Relaxed structures from a DFT study of these cases:
- Mo(CO)6 adsorbed on a full inhibitor layer of ethanethiol (bound by EtSH + OH* → C2H5S* + H2O; 4.5 per nm²) on amorphous Al2O3 with 7.2 OH per nm²
- the reaction [C2H5S]* + Mo(CO)6 → [C2H5S]Mo(CO)5* + CO at a full inhibitor layer of ethanethiol (bound by EtSH + OH* → C2H5S* + H2O; 4.5 per nm²) on amorphous Al2O3 with 7.2 OH per nm²
- the reaction Mo(CO)6 → Mo(CO)5* + CO at a full inhibitor layer of ethanethiol (bound by EtSH + OH* → C2H5S* + H2O; 4.5 per nm²) on amorphous Al2O3 with 7.2 OH per nm²
- Mo(CO)6 adsorbed on a full inhibitor layer of ethanethiol (bound by EtSH + OH* → C2H5S* + H2O; 4.5 per nm²), less one molecule per cell, on amorphous Al2O3 with 7.2 OH per nm²
- the reaction Mo(CO)6 → Mo(CO)5* + CO at a full inhibitor layer of ethanethiol (bound by EtSH + OH* → C2H5S* + H2O; 4.5 per nm²), less one molecule per cell, on amorphous Al2O3 with 7.2 OH per nm²
- the reaction [C2H5S]* + Mo(CO)6 → [C2H5S]Mo(CO)5* + CO at a full inhibitor layer of ethanethiol (bound by EtSH + OH* → C2H5S* + H2O; 4.5 per nm²), less one molecule per cell, on amorphous Al2O3 with 7.2 OH per nm²

They can include metastable forms and reference structures, such as a clean host or a free molecule. Learned potentials proposed many of the starting structures, and made any amorphous part.

A slab (Al36C13H30MoO62S4), relaxed in r2SCAN+rVV10 with the first 52 atoms held:
146
Lattice="10.3634 0 0 -0.0736 10.699 0 0 0 32.5" pbc="T T F"
H 0.559 4.656 6
H 9.607 0.713 6.199
H 5.632 10.403 6.731
O 0.467 5.129 6.829
O 9.748 10.666 6.761
H 9.216 6.821 7.071
O 5.081 10.394 7.52
H 5.85 3.325 7.611
H 1.074 0.032 7.696
O 8.667 6.339 7.703
O 9.895 2.857 7.856
O 7.309 9.059 7.923
O 7.394 1.112 8.008
O 5.21 2.731 8.013
O 2.407 3.369 8.13
Al 9.449 4.684 8.081
Al 1.776 5.05 8.104
O 2.843 6.349 8.106
Al 8.641 10.293 8.097
O 1.708 0.529 8.281
Al 1.059 2.227 8.485
Al 5.694 1.061 8.626
O 7.882 4.029 8.639
O 9.609 8.793 8.656
Al 8.473 2.212 8.85
Al 5.698 9.097 8.78
Al 8.071 7.672 8.858
O 3.776 9.044 9.201
Al 3.864 3.176 9.336
O 0.419 4.942 9.326
O 9.387 0.712 9.424
Al 3.141 7.388 9.432
O 4.031 1.361 9.509
O 6.329 7.542 9.528
Al 2.936 10.63 9.5
O 5.972 10.427 9.972
Al 6.879 4.149 10.114
O 0.801 2.328 10.245
O 5.134 4.168 10.174
Al 10.305 8.272 10.16
O 1.593 7.613 10.329
O 9.011 7.104 10.36
O 7.605 2.534 10.503
O 2.728 4.054 10.619
Al 0.226 0.58 10.739
O 4.096 6.629 10.674
Al 0.954 4.024 10.781
O 1.936 10.629 10.955
O 7.274 5.504 11.122
Al 5.875 6.843 11.183
O 9.971 9.604 11.252
Al 4.009 4.947 11.604
Al 8.897 5.91 11.685
Al 5.879 10.139 11.651
O 10.034 4.493 11.921
Al 8.058 1.866 12.083
Al 1.975 7.244 12.068
O 9.751 1.288 12.249
O 6.401 8.496 12.164
O 6.832 0.684 12.534
O 2.457 5.634 12.566
O 5.238 5.97 12.63
O 4.427 10.551 12.637
O 4.536 3.584 12.749
O 0.306 7.425 12.696
Al 2.578 10.398 12.682
Al 10.069 9.079 12.899
O 2.802 8.52 13.004
O 7.738 3.195 13.196
O 2.342 1.398 13.366
O 8.582 5.907 13.423
O 0.909 10.152 13.532
Al 0.428 1.141 13.745
Al 6.07 3.492 13.744
Al 3.532 2.608 13.834
Al 9.453 4.311 13.792
Al 7.01 8.552 13.907
Al 5.587 0.442 14.007
O 8.78 8.548 13.955
O 0.245 2.866 14.34
Al 2.165 5.325 14.299
Al 5.156 6.222 14.34
O 5.166 2.059 14.512
O 0.443 5.467 14.548
Al 9.695 6.911 14.456
H 1.184 3.236 14.595
O 6.806 10.162 14.731
O 2.579 3.715 14.776
Al 2.92 8.221 14.774
O 6.089 4.816 14.929
O 3.428 6.501 14.892
O 5.982 7.6 14.865
O 9.56 0.796 15.068
O 8.695 3.98 15.459
S 4.015 9.973 15.711
H 2.447 1.058 15.813
Al 8.12 10.644 15.817
Al 9.361 2.419 15.924
O 8.58 6.594 15.919
S 0.902 8.231 15.855
Al 7.513 5.145 16.021
O 7.791 1.592 16.477
H 8.436 7.38 16.509
C 2.883 0.385 16.553
H 2.005 10.458 16.938
H 4.663 4.122 16.964
H 1.286 6.101 16.953
H 7.193 1.926 17.153
H 0.845 3.12 17.183
H 4.417 1.746 17.262
O 0.108 2.514 17.292
C 1.166 7.128 17.308
H 4.65 5.839 17.359
H 6.12 8.459 17.355
S 8.406 9.225 17.491
H 3.282 7.508 17.639
C 3.583 1.158 17.653
C 4.914 4.849 17.737
H 0.226 7.183 17.858
H 6.201 10.088 18.033
H 2.871 1.844 18.118
S 6.728 4.807 18.053
C 6.651 9.095 18.065
C 2.328 7.583 18.167
H 3.963 0.492 18.43
H 2.193 8.612 18.497
H 3.095 4.542 18.846
C 4.175 4.55 19.023
H 2.388 6.955 19.058
C 8.113 1.8 19.415
H 4.46 3.575 19.419
O 7.013 1.46 19.469
H 7.071 7.543 19.509
C 6.613 8.533 19.472
C 0.257 0.349 19.621
Mo 10.069 2.312 19.604
C 9.731 4.337 19.642
O 9.624 5.476 19.705
O 0.579 9.977 19.732
H 4.389 5.295 19.79
H 5.574 8.437 19.799
H 7.131 9.188 20.173
C 1.582 2.629 20.328
O 2.546 2.712 20.948
C 9.655 2.205 21.513
O 9.407 2.139 22.635

A slab (Al36C8H30O57S4), relaxed in r2SCAN+rVV10 with the first 52 atoms held:
135
Lattice="10.3634 0 0 -0.0736 10.699 0 0 0 27.5" pbc="T T F"
H 0.559 4.656 6
H 9.607 0.713 6.199
H 5.632 10.403 6.731
O 0.467 5.129 6.829
O 9.748 10.666 6.761
H 9.216 6.821 7.071
O 5.081 10.394 7.52
H 5.85 3.325 7.611
H 1.074 0.032 7.696
O 8.667 6.339 7.703
O 9.895 2.857 7.856
O 7.309 9.059 7.923
O 7.394 1.112 8.008
O 5.21 2.731 8.013
O 2.407 3.369 8.13
Al 9.449 4.684 8.081
Al 1.776 5.05 8.104
O 2.843 6.349 8.106
Al 8.641 10.293 8.097
O 1.708 0.529 8.281
Al 1.059 2.227 8.485
Al 5.694 1.061 8.626
O 7.882 4.029 8.639
O 9.609 8.793 8.656
Al 8.473 2.212 8.85
Al 5.698 9.097 8.78
Al 8.071 7.672 8.858
O 3.776 9.044 9.201
Al 3.864 3.176 9.336
O 0.419 4.942 9.326
O 9.387 0.712 9.424
Al 3.141 7.388 9.432
O 4.031 1.361 9.509
O 6.329 7.542 9.528
Al 2.936 10.63 9.5
O 5.972 10.427 9.972
Al 6.879 4.149 10.114
O 0.801 2.328 10.245
O 5.134 4.168 10.174
Al 10.305 8.272 10.16
O 1.593 7.613 10.329
O 9.011 7.104 10.36
O 7.605 2.534 10.503
O 2.728 4.054 10.619
Al 0.226 0.58 10.739
O 4.096 6.629 10.674
Al 0.954 4.024 10.781
O 1.936 10.629 10.955
O 7.274 5.504 11.122
Al 5.875 6.843 11.183
O 9.971 9.604 11.252
Al 4.009 4.947 11.604
Al 8.895 5.911 11.686
Al 5.88 10.136 11.651
O 10.036 4.496 11.921
Al 8.055 1.868 12.085
Al 1.966 7.245 12.068
O 9.751 1.294 12.243
O 6.398 8.495 12.171
O 6.842 0.671 12.54
O 2.456 5.64 12.567
O 5.241 5.969 12.639
O 4.432 10.547 12.644
O 4.545 3.581 12.739
O 0.297 7.428 12.693
Al 2.578 10.399 12.68
Al 10.063 9.083 12.902
O 2.798 8.522 13.001
O 7.719 3.201 13.181
O 2.347 1.398 13.351
O 8.576 5.901 13.422
O 0.907 10.154 13.531
Al 0.432 1.15 13.739
Al 6.066 3.503 13.746
Al 3.535 2.608 13.82
Al 9.473 4.311 13.789
Al 7.002 8.564 13.917
Al 5.597 0.449 14.004
O 8.772 8.545 13.957
O 0.269 2.872 14.332
Al 2.16 5.325 14.3
Al 5.151 6.23 14.349
O 5.168 2.062 14.511
O 0.439 5.479 14.546
Al 9.678 6.906 14.454
H 1.204 3.235 14.617
O 2.6 3.723 14.755
Al 2.91 8.226 14.768
O 6.803 10.173 14.759
O 3.421 6.51 14.897
O 5.967 7.615 14.874
O 9.549 0.806 15.036
O 6.068 4.815 14.967
O 8.699 3.962 15.427
S 3.991 9.973 15.722
H 2.508 1.139 15.795
S 0.876 8.237 15.838
Al 8.128 10.684 15.824
Al 9.431 2.432 15.934
O 8.542 6.58 15.924
Al 7.523 5.096 16.025
C 2.836 0.396 16.52
O 7.846 1.605 16.538
H 8.386 7.372 16.499
H 1.892 10.497 16.79
H 1.735 6.291 17.013
H 4.835 3.963 17.052
H 7.28 2.033 17.191
O 0.246 2.536 17.182
C 1.128 7.149 17.302
H 4.383 1.591 17.436
H 6.085 8.745 17.369
H 4.598 6.423 17.543
S 8.447 9.242 17.492
H 0.135 6.782 17.56
C 3.468 1.068 17.721
C 5.116 4.372 18.024
H 2.765 1.804 18.118
H 0.017 2.305 18.081
S 6.946 4.548 18.106
C 6.71 9.225 18.123
H 2.741 8.308 18.179
H 6.368 10.258 18.234
H 3.303 5.478 18.299
C 4.379 5.665 18.302
C 1.749 7.931 18.443
H 3.711 0.342 18.499
H 1.115 8.776 18.716
H 4.867 3.627 18.782
H 4.657 6.075 19.274
H 1.857 7.286 19.318
H 6.971 7.455 19.334
C 6.644 8.491 19.448
H 5.613 8.481 19.813
H 7.271 8.972 20.201

A slab (Al36C14H30MoO63S4), relaxed in r2SCAN+rVV10 with the first 52 atoms held:
148
Lattice="10.3634 0 0 -0.0736 10.699 0 0 0 32.5" pbc="T T F"
H 0.559 4.656 6
H 9.607 0.713 6.199
H 5.632 10.403 6.731
O 0.467 5.129 6.829
O 9.748 10.666 6.761
H 9.216 6.821 7.071
O 5.081 10.394 7.52
H 5.85 3.325 7.611
H 1.074 0.032 7.696
O 8.667 6.339 7.703
O 9.895 2.857 7.856
O 7.309 9.059 7.923
O 7.394 1.112 8.008
O 5.21 2.731 8.013
O 2.407 3.369 8.13
Al 9.449 4.684 8.081
Al 1.776 5.05 8.104
O 2.843 6.349 8.106
Al 8.641 10.293 8.097
O 1.708 0.529 8.281
Al 1.059 2.227 8.485
Al 5.694 1.061 8.626
O 7.882 4.029 8.639
O 9.609 8.793 8.656
Al 8.473 2.212 8.85
Al 5.698 9.097 8.78
Al 8.071 7.672 8.858
O 3.776 9.044 9.201
Al 3.864 3.176 9.336
O 0.419 4.942 9.326
O 9.387 0.712 9.424
Al 3.141 7.388 9.432
O 4.031 1.361 9.509
O 6.329 7.542 9.528
Al 2.936 10.63 9.5
O 5.972 10.427 9.972
Al 6.879 4.149 10.114
O 0.801 2.328 10.245
O 5.134 4.168 10.174
Al 10.305 8.272 10.16
O 1.593 7.613 10.329
O 9.011 7.104 10.36
O 7.605 2.534 10.503
O 2.728 4.054 10.619
Al 0.226 0.58 10.739
O 4.096 6.629 10.674
Al 0.954 4.024 10.781
O 1.936 10.629 10.955
O 7.274 5.504 11.122
Al 5.875 6.843 11.183
O 9.971 9.604 11.252
Al 4.009 4.947 11.604
Al 8.896 5.917 11.695
Al 5.881 10.138 11.65
O 10.036 4.501 11.923
Al 8.059 1.867 12.083
Al 1.967 7.242 12.07
O 9.753 1.293 12.241
O 6.405 8.495 12.166
O 6.838 0.678 12.535
O 2.457 5.637 12.572
O 5.24 5.967 12.631
O 4.432 10.542 12.644
O 4.544 3.577 12.736
O 0.293 7.42 12.688
Al 2.58 10.394 12.676
Al 10.065 9.076 12.901
O 2.799 8.518 13.005
O 7.73 3.199 13.188
O 2.353 1.392 13.358
O 8.577 5.897 13.44
O 0.912 10.15 13.52
Al 0.44 1.145 13.732
Al 6.066 3.492 13.734
Al 3.536 2.607 13.826
Al 9.478 4.304 13.788
Al 7.009 8.56 13.909
Al 5.594 0.44 14.007
O 8.779 8.538 13.969
O 0.269 2.872 14.314
Al 2.161 5.326 14.309
Al 5.147 6.233 14.336
O 5.173 2.057 14.508
Al 9.683 6.905 14.475
H 1.198 3.232 14.613
O 0.439 5.476 14.558
O 6.815 10.168 14.739
O 2.606 3.725 14.758
Al 2.913 8.23 14.776
O 6.072 4.817 14.941
O 3.425 6.512 14.899
O 5.985 7.602 14.863
O 9.565 0.794 15.028
O 8.711 3.949 15.447
S 4.03 9.955 15.74
H 2.478 1.068 15.792
S 0.881 8.249 15.837
Al 8.139 10.667 15.807
Al 9.442 2.409 15.931
Al 7.526 5.088 15.982
O 8.528 6.571 15.963
C 2.899 0.402 16.544
O 7.86 1.58 16.533
H 8.341 7.369 16.525
H 2.009 10.493 16.932
H 7.177 2.038 17.044
H 4.457 4.504 16.995
H 1.863 6.401 17.076
H 4.44 1.759 17.235
O 0.26 2.545 17.168
H 5.301 6.883 17.177
C 1.157 7.194 17.324
H 0.197 6.725 17.532
S 8.495 9.256 17.489
C 3.597 1.187 17.635
S 6.662 4.248 17.911
C 4.936 4.867 17.906
H 6.103 9.164 17.88
H 0.184 2 17.953
C 4.854 6.373 18.036
H 2.885 1.893 18.066
H 3.81 6.679 18.103
H 2.566 8.55 18.268
H 3.966 0.532 18.425
C 6.945 9.576 18.439
C 1.625 8.042 18.49
H 6.81 10.658 18.514
H 0.874 8.792 18.743
H 4.462 4.369 18.752
H 5.364 6.719 18.935
C 1.779 4.371 19.196
H 1.779 7.407 19.364
O 9.428 1.532 19.773
H 7.248 7.888 19.756
C 7.058 8.961 19.821
C 8.747 2.449 19.907
O 1.478 3.609 19.97
O 9.71 6.229 19.954
C 8.922 5.407 20.095
Mo 7.487 3.98 20.365
H 6.131 9.111 20.379
H 7.877 9.413 20.382
C 6.015 2.579 20.566
O 5.196 1.782 20.66
C 6.201 5.393 21.101
O 5.494 6.139 21.607
C 8.065 3.709 22.235
O 8.402 3.558 23.324

A slab (Al36C13H30MoO62S4), relaxed in r2SCAN+rVV10 with the first 52 atoms held:
146
Lattice="10.3634 0 0 -0.0736 10.699 0 0 0 32.5" pbc="T T F"
H 0.559 4.656 6
H 9.607 0.713 6.199
H 5.632 10.403 6.731
O 0.467 5.129 6.829
O 9.748 10.666 6.761
H 9.216 6.821 7.071
O 5.081 10.394 7.52
H 5.85 3.325 7.611
H 1.074 0.032 7.696
O 8.667 6.339 7.703
O 9.895 2.857 7.856
O 7.309 9.059 7.923
O 7.394 1.112 8.008
O 5.21 2.731 8.013
O 2.407 3.369 8.13
Al 9.449 4.684 8.081
Al 1.776 5.05 8.104
O 2.843 6.349 8.106
Al 8.641 10.293 8.097
O 1.708 0.529 8.281
Al 1.059 2.227 8.485
Al 5.694 1.061 8.626
O 7.882 4.029 8.639
O 9.609 8.793 8.656
Al 8.473 2.212 8.85
Al 5.698 9.097 8.78
Al 8.071 7.672 8.858
O 3.776 9.044 9.201
Al 3.864 3.176 9.336
O 0.419 4.942 9.326
O 9.387 0.712 9.424
Al 3.141 7.388 9.432
O 4.031 1.361 9.509
O 6.329 7.542 9.528
Al 2.936 10.63 9.5
O 5.972 10.427 9.972
Al 6.879 4.149 10.114
O 0.801 2.328 10.245
O 5.134 4.168 10.174
Al 10.305 8.272 10.16
O 1.593 7.613 10.329
O 9.011 7.104 10.36
O 7.605 2.534 10.503
O 2.728 4.054 10.619
Al 0.226 0.58 10.739
O 4.096 6.629 10.674
Al 0.954 4.024 10.781
O 1.936 10.629 10.955
O 7.274 5.504 11.122
Al 5.875 6.843 11.183
O 9.971 9.604 11.252
Al 4.009 4.947 11.604
Al 8.895 5.916 11.694
Al 5.881 10.139 11.65
O 10.036 4.501 11.922
Al 8.059 1.867 12.083
Al 1.968 7.244 12.07
O 9.753 1.292 12.24
O 6.407 8.496 12.166
O 6.838 0.678 12.536
O 2.458 5.638 12.572
O 5.24 5.967 12.631
O 4.432 10.542 12.645
O 4.544 3.576 12.735
O 0.294 7.421 12.69
Al 2.58 10.395 12.676
Al 10.066 9.077 12.902
O 2.8 8.519 13.007
O 7.73 3.201 13.186
O 2.353 1.393 13.358
O 8.577 5.897 13.439
O 0.911 10.151 13.522
Al 0.438 1.147 13.732
Al 6.066 3.492 13.733
Al 3.536 2.608 13.826
Al 9.475 4.303 13.788
Al 7.01 8.561 13.908
Al 5.593 0.44 14.008
O 8.781 8.538 13.971
O 0.269 2.873 14.312
Al 2.161 5.326 14.308
Al 5.148 6.232 14.335
O 5.174 2.058 14.507
Al 9.683 6.904 14.474
H 1.195 3.233 14.613
O 0.438 5.475 14.558
O 6.815 10.168 14.74
O 2.608 3.727 14.758
Al 2.92 8.231 14.777
O 6.072 4.817 14.94
O 3.427 6.511 14.899
O 5.984 7.604 14.861
O 9.561 0.797 15.026
O 8.707 3.946 15.447
S 4.032 9.958 15.749
H 2.44 1.035 15.775
S 0.889 8.241 15.84
Al 8.139 10.667 15.808
Al 9.442 2.409 15.936
Al 7.524 5.085 15.984
O 8.527 6.567 15.963
C 2.891 0.406 16.54
O 7.861 1.577 16.541
H 8.341 7.364 16.525
H 7.171 2.027 17.049
H 4.453 4.571 17
H 2.024 10.493 16.966
H 1.878 6.396 17.078
H 4.416 1.817 17.155
O 0.269 2.553 17.159
H 5.389 6.92 17.184
C 1.166 7.185 17.326
H 0.208 6.713 17.531
S 8.514 9.253 17.482
C 3.593 1.245 17.59
S 6.648 4.249 17.91
C 4.939 4.92 17.914
H 6.132 9.203 17.946
H 0.208 2.025 17.955
H 2.874 1.954 18.007
C 4.909 6.429 18.037
H 3.878 6.78 18.082
H 2.564 8.552 18.274
H 3.987 0.625 18.396
C 1.627 8.035 18.495
C 7.002 9.585 18.484
H 6.894 10.668 18.585
H 0.87 8.781 18.745
H 4.446 4.439 18.76
H 5.414 6.76 18.944
H 1.784 7.403 19.37
O 9.421 1.451 19.739
H 7.324 7.865 19.752
C 7.15 8.938 19.848
C 8.731 2.363 19.871
O 9.898 5.994 19.901
C 9.039 5.249 20.047
Mo 7.515 3.921 20.34
H 6.245 9.087 20.44
H 7.994 9.366 20.391
C 5.999 2.571 20.568
O 5.165 1.792 20.683
C 6.316 5.399 21.099
O 5.667 6.188 21.618
C 8.102 3.624 22.201
O 8.445 3.456 23.286
